Relaxed structures from a DFT study of antisite disorder in VSi2 (P6222); long-range order parameter 0.50, where 1 is ordered and 0 random

They can include metastable forms, forms that only their symmetry keeps from distorting, and reference structures, such as a clean host or a free molecule. Many lattices were held, and may come from another functional. Learned potentials proposed many of the starting structures, and made any amorphous part.

A periodic cell (126 Si and 63 V atoms), relaxed in PBEsol with the lattice free:
189
Lattice="-11.5672 3.9459 -0.0461 2.2902 4.0255 -12.8648 -6.9965 -11.9269 -6.4086" pbc="T T T"
Si -14.82 -3.496 -18.373
V -10.408 -5.912 -18.217
Si -8.291 -4.526 -18.187
V -7.931 -7.027 -18.083
V -12.619 -4.486 -17.985
Si -4.663 -6.564 -16.399
Si -9.29 -6.41 -16.061
Si -7.125 -5.205 -16.125
V -14.023 -3.831 -16.077
Si -11.912 -2.536 -16.131
Si -7.156 -2.459 -16.062
Si -2.263 -2.454 -16.084
Si -9.412 -1.228 -16.101
V -11.742 -0.034 -16.119
V -9.241 -3.78 -16.041
Si -4.92 -3.453 -16.026
Si -4.767 -1.043 -16.037
V -14.406 -0.859 -16.043
V -7.035 0.062 -16.042
V -6.929 -7.641 -15.768
V -11.431 -5.065 -15.798
V -5.315 -5.162 -14.34
Si -14.617 -2.325 -14.158
Si -8.242 1.639 -14.185
Si -12.544 -3.751 -14.065
V -10.442 -2.254 -14.074
Si -8.127 -1.034 -14.071
Si -10.471 0.436 -14.126
Si -8.196 4.672 -14.101
Si -14.895 -4.801 -13.968
V -5.74 -2.022 -13.998
Si -12.733 -0.768 -14.012
Si -3.484 -0.81 -13.971
Si -3.997 2.175 -14.006
Si -6.165 3.407 -14.009
V -10.371 5.835 -13.968
V -9.473 -7.551 -13.867
Si -7.637 -3.646 -13.938
V -1.274 -2.064 -13.852
Si -5.897 0.543 -13.874
V -1.692 1.022 -13.894
Si -11.05 3.56 -13.894
Si -11.776 -6.441 -13.768
Si -9.775 -4.965 -13.849
Si -5.384 -7.476 -13.691
Si -3.55 -3.382 -13.73
Si -7.456 -6.161 -13.621
V -12.878 -2.304 -12.066
Si -11.202 1.527 -12.11
V -8.206 -2.104 -11.96
Si -10.588 -0.939 -11.972
Si -7.955 0.412 -12.021
Si -3.356 0.888 -11.999
V 1.373 3.86 -12.008
Si -12.728 -4.957 -11.931
Si -3.829 -4.976 -11.87
Si -15.243 -3.458 -11.852
Si -10.541 -3.525 -11.916
Si -10.456 -8.547 -11.784
Si -1.279 -0.397 -11.781
V -13.411 0.304 -11.834
V -8.02 5.935 -11.831
Si -6.098 -8.655 -11.716
Si -15.509 -6.182 -11.662
Si -8.144 -4.637 -11.655
Si -5.78 -2.822 -11.651
V -3.456 -1.785 -11.698
V -1.081 2.212 -11.7
Si -8.044 3.452 -11.708
Si -3.241 3.517 -11.704
Si -5.696 4.943 -11.666
Si -8.237 -7.385 -11.646
V -10.432 -5.994 -11.609
Si -5.787 2.407 -11.567
V -5.899 -6.167 -11.52
V -5.641 -0.103 -11.507
Si -10.386 5.265 -11.504
Si -12.497 -7.43 -10.999
Si -9.333 1.694 -10.425
Si -13.752 -3.83 -10.039
Si -11.272 -2.275 -9.951
V -11.554 0.251 -9.912
Si -6.647 -10.06 -9.79
V -9.211 -0.745 -9.8
Si -11.402 2.675 -9.846
V -16.252 -4.571 -9.726
V -4.618 -3.903 -9.721
V -9.345 -3.782 -9.697
V -7.149 -2.105 -9.698
Si -2.609 -0.364 -9.678
Si -4.532 1.243 -9.66
Si -9.336 6.754 -9.74
Si -9.326 -9.738 -9.609
Si -6.899 -7.152 -9.571
Si -6.923 -4.702 -9.603
Si -2.361 -2.839 -9.615
Si -4.809 -1.447 -9.611
Si -7.027 0.53 -9.573
Si -2.195 2.94 -9.593
V -4.63 3.861 -9.596
V -9.233 4.077 -9.615
Si -6.767 5.633 -9.63
Si -14.173 -6.414 -9.452
Si -9.36 -6.297 -9.535
Si -11.6 -5.229 -9.522
V -0.53 0.959 -9.502
Si -4.259 -6.206 -9.368
V -13.527 -1.48 -9.423
Si -6.995 2.956 -9.356
Si -11.393 -8.47 -9.153
Si -8.157 -8.56 -7.919
Si -12.473 -3.451 -7.769
V -1.289 -1.641 -7.777
Si -10.273 0.575 -7.825
Si -8.798 2.415 -7.721
Si -0.784 2.737 -7.652
Si -10.825 3.695 -7.694
V -8.014 -6.003 -7.569
Si -14.959 -4.76 -7.566
Si -8.05 -3.326 -7.608
Si -8.012 -0.848 -7.62
Si -12.543 -0.227 -7.598
Si -8.07 4.798 -7.59
Si -15.293 -7.367 -7.472
Si -10.408 -7.123 -7.454
Si -5.641 -4.784 -7.459
V -10.26 -4.627 -7.484
Si -3.423 -3.48 -7.476
V -10.475 -1.91 -7.533
Si -4.029 2.384 -7.549
V -10.168 5.999 -7.458
V -6.065 -10.104 -7.442
Si -5.882 -7.543 -7.446
V -12.752 -5.958 -7.351
V -5.783 -2.156 -7.434
Si -5.862 0.488 -7.358
Si -2.016 0.741 -7.443
Si -10.998 -10.026 -7.283
Si -13.138 -8.499 -7.334
Si -14.447 -2.222 -7.281
Si -6.155 3.56 -7.116
Si -3.628 -1.101 -7.04
Si -8.22 -9.703 -5.854
V -10.457 2.084 -5.696
Si -12.573 -1.504 -5.484
Si -1.112 -0.57 -5.498
Si -10.346 -0.386 -5.548
Si -7.633 0.452 -5.504
V -13.111 0.991 -5.489
Si -5.94 -8.825 -5.374
Si -8.29 -7.284 -5.388
V -15.14 -5.969 -5.423
V -3.702 -4.944 -5.399
Si -8.268 -4.639 -5.417
Si -12.782 -4.517 -5.367
Si -6.004 -3.545 -5.386
Si -10.408 -3.264 -5.396
V -8.06 -2.014 -5.421
Si -3.469 0.912 -5.409
V -1.244 1.966 -5.37
Si -8.125 2.982 -5.369
Si -10.627 4.528 -5.422
V -10.537 -6.013 -5.3
Si -15.392 -3.534 -5.346
V -5.715 2.016 -5.335
Si -12.776 -7.249 -5.246
V -6.068 -6.204 -5.232
V -5.265 -0.662 -5.162
Si -3.808 -2.506 -4.976
V -9.257 1.008 -3.669
V -11.817 -2.732 -3.477
Si -9.5 -1.47 -3.413
V -2.491 -0.325 -3.402
V -11.697 -0.085 -3.401
Si -11.616 2.439 -3.417
Si -7.06 -2.67 -3.332
Si -13.933 -1.491 -3.264
V -9.26 4.012 -3.339
V -4.744 -4.111 -3.224
Si -4.716 0.947 -3.228
Si -7.121 2.492 -3.214
V -6.99 -0.186 -3.127
Si -2.355 -2.894 -3.026
Si -4.668 -1.551 -2.906
Si -0.951 0.374 -1.686
Si -10.437 3.115 -1.203
V -8.192 1.887 -1.108
Si -6.082 0.636 -1.015
Si -3.06 -0.555 -0.883

A periodic cell (126 Si and 63 V atoms), relaxed in PBEsol with the lattice free:
189
Lattice="-2.1742 3.6696 12.8885 11.2868 -4.2595 6.7019 6.6795 12.0388 -0.2906" pbc="T T T"
V 7.676 9.97 0.806
Si 3.694 4.454 0.926
V 5.497 6.053 0.982
Si 5.407 8.497 0.965
Si 1.183 0.523 1.174
V 3.372 1.921 1.193
Si 8.894 9.254 2.935
Si 6.585 5.223 3.046
Si 4.404 9.254 3.038
Si 6.624 10.559 2.996
Si 8.798 6.766 3.085
V 6.56 7.886 3.087
V 11.112 8.075 3.071
V 4.426 3.932 3.205
Si 4.323 6.539 3.179
Si 4.437 -1.43 3.344
V 2.195 -0.138 3.315
Si -0.066 1.023 3.251
V 6.76 -0.144 3.358
Si 4.475 1.223 3.351
Si 6.674 2.359 3.372
Si 2.384 2.493 3.394
Si 2.189 5.143 3.436
V 8.111 5.454 5.109
Si 7.765 8.52 5.106
V 5.421 9.895 5.069
Si 7.693 11.15 5.144
Si 5.511 12.532 5.106
Si 10.31 4.004 5.229
Si 10.021 7.149 5.224
Si 5.462 7.314 5.243
Si 12.386 8.237 5.236
Si 3.198 8.512 5.222
Si 8.099 2.831 5.3
Si 5.705 4.588 5.279
V 9.944 9.793 5.342
Si 7.972 -2.718 5.418
Si 8.198 0.05 5.448
V 1.098 1.744 5.376
V 14.851 6.74 5.406
Si 5.609 -1.143 5.513
Si 3.29 0.389 5.489
V 3.968 2.818 5.466
Si 12.582 5.431 5.45
Si 5.97 1.3 5.592
V 10.287 1.571 5.624
Si 1.599 4.273 5.634
V 3.494 5.881 5.652
Si 14.57 2.984 7.211
Si 6.135 8.87 7.237
Si 5.341 11.182 7.166
Si 12.46 1.486 7.299
Si 7.62 4.023 7.286
Si 9.531 5.667 7.281
Si 7.203 6.67 7.284
Si 7.757 12.528 7.265
V 7.899 1.486 7.445
V 15.067 8.599 7.397
V 12.269 9.696 7.419
Si 8.264 10.021 7.399
Si 10.326 11.262 7.372
V 5.492 13.681 7.362
Si 10.473 -2.16 7.543
Si 10.326 2.955 7.534
Si 3.117 4.179 7.541
Si 12.837 7.349 7.472
Si 10.094 8.228 7.484
V 3.291 1.683 7.641
Si 5.448 2.886 7.593
V 0.84 3.032 7.588
Si 16.628 6.764 7.593
Si 7.766 -1.084 7.651
Si 12.641 -0.888 7.693
Si 10.087 0.295 7.739
Si 11.849 4.863 7.674
V 14.407 5.495 7.658
Si 5.08 5.581 7.652
Si 3.47 7.558 7.657
V 1.354 5.964 7.768
Si 5.726 0.353 7.896
V 4.509 9.641 9.216
V 9.025 3.788 9.313
Si 13.574 3.865 9.347
Si 4.494 12.141 9.317
V 8.572 6.726 9.375
V 8.898 11.671 9.395
Si 6.806 13.199 9.427
Si 6.693 10.623 9.531
V 11.273 7.982 9.59
Si 13.525 9.035 9.551
Si 11.257 10.604 9.558
Si 2.278 2.451 9.692
V 6.798 2.467 9.695
Si 11.621 2.508 9.675
V 4.587 3.955 9.744
Si 6.897 4.957 9.694
Si 10.771 5.591 9.733
Si 13.293 6.484 9.729
V 15.65 7.601 9.745
Si 9.063 9.098 9.666
Si 9.01 -1.866 9.81
Si 8.977 1.261 9.772
V 4.578 1.359 9.849
V 0.009 3.745 9.805
Si 2.284 4.903 9.766
Si 6.481 8.025 9.825
V 6.928 -0.322 9.894
Si 4.663 6.471 9.86
Si 2.332 7.402 9.903
Si 11.355 -0.75 10.136
Si 3.4 10.794 11.531
Si 9.921 4.494 11.636
V 9.806 7.347 11.615
V 5.602 9.725 11.633
Si 7.925 11.129 11.603
Si 10.085 12.473 11.629
Si 3.562 13.375 11.579
V 7.857 13.799 11.554
Si 12.335 11.16 11.666
Si 5.821 12.271 11.679
V 8.299 2.758 11.779
V 3.391 5.738 11.839
Si 7.723 6.004 11.809
Si 14.439 7.047 11.779
Si 12.258 8.448 11.753
V 14.635 9.752 11.762
V 10.111 9.908 11.751
Si 10.326 1.309 11.899
Si -1.057 2.99 11.909
Si 3.517 3.093 11.871
Si 6.051 4.135 11.918
Si 1.241 4.299 11.932
V 12.108 5.81 11.949
Si 1.007 6.825 11.929
Si 3.542 8.319 11.922
V 5.669 1.674 12.021
Si 12.437 2.7 12.033
Si 7.761 8.714 11.952
Si 7.905 0.313 12.061
Si 5.574 7.169 12.167
Si 10.254 -1.137 12.346
V 10.495 3.082 13.655
V 8.149 4.417 13.685
Si 10.203 5.852 13.743
V 8.162 12.531 13.663
V 14.416 5.798 13.844
Si 14.476 8.415 13.839
V 12.382 9.878 13.786
Si 5.579 11.131 13.781
Si 12.325 7.237 13.932
V 8.256 7.417 13.909
Si 12.536 4.339 14.045
V 6.106 8.748 14
Si 10.228 8.81 14.018
Si 10.379 11.316 13.99
Si 5.821 0.397 14.103
V 3.586 1.856 14.068
Si 1.272 3.008 14.056
Si 5.964 3.066 14.11
Si 3.514 4.462 14.065
V 5.944 5.69 14.116
V 3.888 7.099 14.131
Si 8.128 10.136 14.055
Si 8.054 -0.976 14.157
V 8.105 1.601 14.227
Si 10.377 0.54 14.346
Si 8.996 3.436 15.773
Si 11.199 4.92 15.931
Si 6.743 7.441 15.93
Si 11.211 12.907 15.895
V 8.93 6.037 15.991
Si 13.359 6.282 16.038
Si 10.887 7.658 16.03
Si 13.301 9.244 16.009
V 13.495 11.693 15.958
Si 15.641 10.375 16.061
V 8.666 9.021 16.229
V 11.024 10.198 16.238
Si 11.136 2.121 16.32
Si 6.775 2.158 16.261
Si 6.823 4.807 16.257
Si 9.036 0.715 16.431
V 10.296 3.884 17.808
V 12.511 7.865 17.862
Si 10.466 6.35 18.017
V 12.633 5.043 18.109
Si 8.237 2.778 18.169
Si 7.957 -0.136 18.574
V 10.129 1.244 18.651

A periodic cell (126 Si and 63 V atoms), relaxed in PBEsol with the lattice free:
189
Lattice="-4.6406 0.0437 12.97 11.5373 -4.0164 6.4484 6.8532 11.852 0.002" pbc="T T T"
Si 5.385 8.409 0.861
Si 0.484 0.658 1.125
Si 3.264 4.753 1.078
Si 3.572 2.281 1.508
Si 5.219 6.066 1.827
Si 2.265 0.579 2.788
Si 4.502 -1.448 3.097
V 4.678 3.939 3.129
V 6.687 8.221 3.107
Si 4.791 1.138 3.216
Si 6.983 2.566 3.194
Si 7.025 5.183 3.151
Si 2.15 5.618 3.341
V 11.338 7.765 3.291
Si 2.132 3.028 3.409
Si 6.722 10.915 3.389
Si -0.105 1.74 3.68
V 9.15 6.18 3.726
Si 4.309 7.284 3.753
Si 9.035 8.56 4.323
Si 1.99 -0.732 4.841
Si 10.417 4.512 5.203
Si 7.126 6.722 5.212
Si 8.206 -2.649 5.316
Si 6.207 -0.939 5.32
V 10.357 1.802 5.272
V 5.875 1.916 5.303
Si 3.687 3.144 5.31
Si 8.168 3.155 5.328
Si 12.672 3.191 5.275
Si 6.003 4.48 5.342
Si 8.064 0.612 5.378
V 12.867 5.627 5.433
Si 15.15 6.7 5.44
Si 12.755 8.042 5.4
Si 6.875 9.292 5.353
Si 4.022 0.382 5.51
Si 0.79 4.492 5.505
Si 3.756 5.681 5.46
Si 10.641 6.929 5.532
V 10.808 9.715 5.484
Si 4.879 10.46 5.505
Si 10.233 -0.898 5.566
V -0.088 0.183 5.647
Si 1.521 2.028 5.798
V 7.924 -1.129 7.263
V 9.949 3.211 7.335
V 1.248 6.055 7.348
Si 12.093 4.383 7.425
Si 7.835 4.466 7.411
V 5.722 5.897 7.386
Si 5.731 8.521 7.432
V 8.085 9.753 7.424
Si 5.587 -2.288 7.54
Si 3.375 -0.712 7.549
Si 12.404 -0.685 7.499
Si 5.79 0.608 7.474
Si 10.186 0.61 7.515
V 3.551 1.89 7.504
V 12.588 1.936 7.455
Si 5.723 3.193 7.512
Si 3.446 4.442 7.502
Si 3.505 7.26 7.459
Si 10.174 8.362 7.513
V 3.469 9.882 7.466
V 7.912 1.868 7.611
Si 14.439 5.686 7.628
Si 7.959 7.179 7.605
Si 14.677 8.14 7.603
Si 14.686 3.224 7.669
V 12.251 6.829 7.668
Si 5.737 11.192 7.665
Si 1.278 0.771 7.805
V 1.183 3.475 7.841
V 16.938 6.769 7.773
Si 9.985 5.704 7.922
Si 9.837 -2.533 8.101
V -0.791 2.101 8.13
Si 7.251 0.125 9.394
Si 11.392 2.854 9.531
Si 6.875 5.297 9.537
Si 4.501 9.094 9.528
Si 6.956 10.324 9.51
Si 4.48 -1.325 9.62
Si 9.315 1.461 9.625
V 9.113 3.988 9.601
V 13.532 4.359 9.624
Si 2.324 5.034 9.552
Si 4.596 6.53 9.578
V 2.259 7.818 9.592
V 11.519 0.191 9.669
Si 6.836 2.819 9.68
V 4.629 3.968 9.652
Si 15.893 5.648 9.685
V 6.789 7.862 9.668
V 11.486 8.037 9.67
Si 9.201 9.071 9.674
Si 6.851 -2.365 9.819
V -2.23 -0.174 9.82
V 2.294 -0.226 9.771
Si 4.448 1.419 9.779
Si 13.677 6.913 9.869
Si 9.296 -1.096 9.997
Si -0.251 3.766 10.049
V 8.949 6.608 10.038
Si 0.017 0.8 10.08
V 1.927 2.41 10.086
V 9.096 -3.68 10.233
Si 11.14 5.467 10.157
V 5.805 -0.289 11.29
V 3.386 5.882 11.643
Si 5.697 9.912 11.596
V 10.307 1.975 11.739
Si 8.059 3.243 11.7
Si 3.209 11.121 11.699
V 3.324 -1.741 11.848
Si 3.488 3.317 11.811
Si 12.127 3.614 11.777
Si 5.628 4.668 11.815
Si 1.138 7.058 11.776
Si 5.449 7.425 11.771
Si 3.26 8.361 11.787
Si 8.133 8.577 11.827
Si 3.377 0.818 11.897
Si 8.013 0.779 11.944
V 5.818 2.21 11.903
Si 1.201 4.619 11.947
Si 14.496 4.595 11.87
V 10.252 7.404 11.874
Si 12.316 8.935 11.944
V 7.794 -1.749 12.026
Si 1.06 -0.713 11.988
V 12.524 6.131 12.021
Si 7.673 6.171 12.011
Si 0.514 2.109 12.062
Si -1.613 3.188 12.139
Si 14.443 7.634 12.096
V 10.397 -1.205 12.218
Si -1.534 0.625 12.244
V 9.791 4.875 12.27
V 5.802 6.164 13.825
Si 6.524 8.641 13.85
Si 3.882 -0.368 13.93
Si 10.589 0.663 13.876
Si 6.071 0.774 13.867
Si 1.492 0.92 13.875
Si 10.585 3.212 13.878
Si 3.675 4.705 13.899
V 2.685 6.91 13.935
Si 2.945 9.636 13.909
V 8.571 -2.968 14.048
V 5.984 -1.641 14.034
Si 5.943 3.565 14.039
Si 12.815 4.648 13.961
Si 8.165 4.9 13.988
V 10.708 8.907 14.04
Si 1.73 -1.719 14.073
V 8.394 -0.47 14.057
V 3.661 2.138 14.094
V 8.232 2.347 14.054
Si 1.407 3.44 14.06
Si 10.915 6.352 14.062
V 8.594 7.361 14.096
V 13.049 7.727 14.066
Si 5.184 10.756 14.052
Si 4.521 8.017 15.009
V 2.293 -0.003 15.958
Si 8.961 0.974 16.015
Si 11.73 2.408 15.988
Si 13.767 6.426 16.016
Si 6.776 -2.798 16.133
Si 4.44 -1.494 16.114
Si 6.742 2.367 16.11
Si 9.429 3.467 16.117
V 4.614 3.769 16.124
V 7.266 4.766 16.104
Si 11.488 5.043 16.102
Si 8.958 -1.64 16.224
Si 4.573 1.097 16.177
V 11.376 7.645 16.242
V 6.716 -0.192 16.334
Si 9.021 6.704 16.384
V 8.911 9.304 16.406
V 10.346 1.669 17.928
V 12.677 5.697 18.105
V 7.835 -2.131 18.343
Si 7.93 0.59 18.301
Si 10.436 4.258 18.393
Si 12.648 8.176 18.498
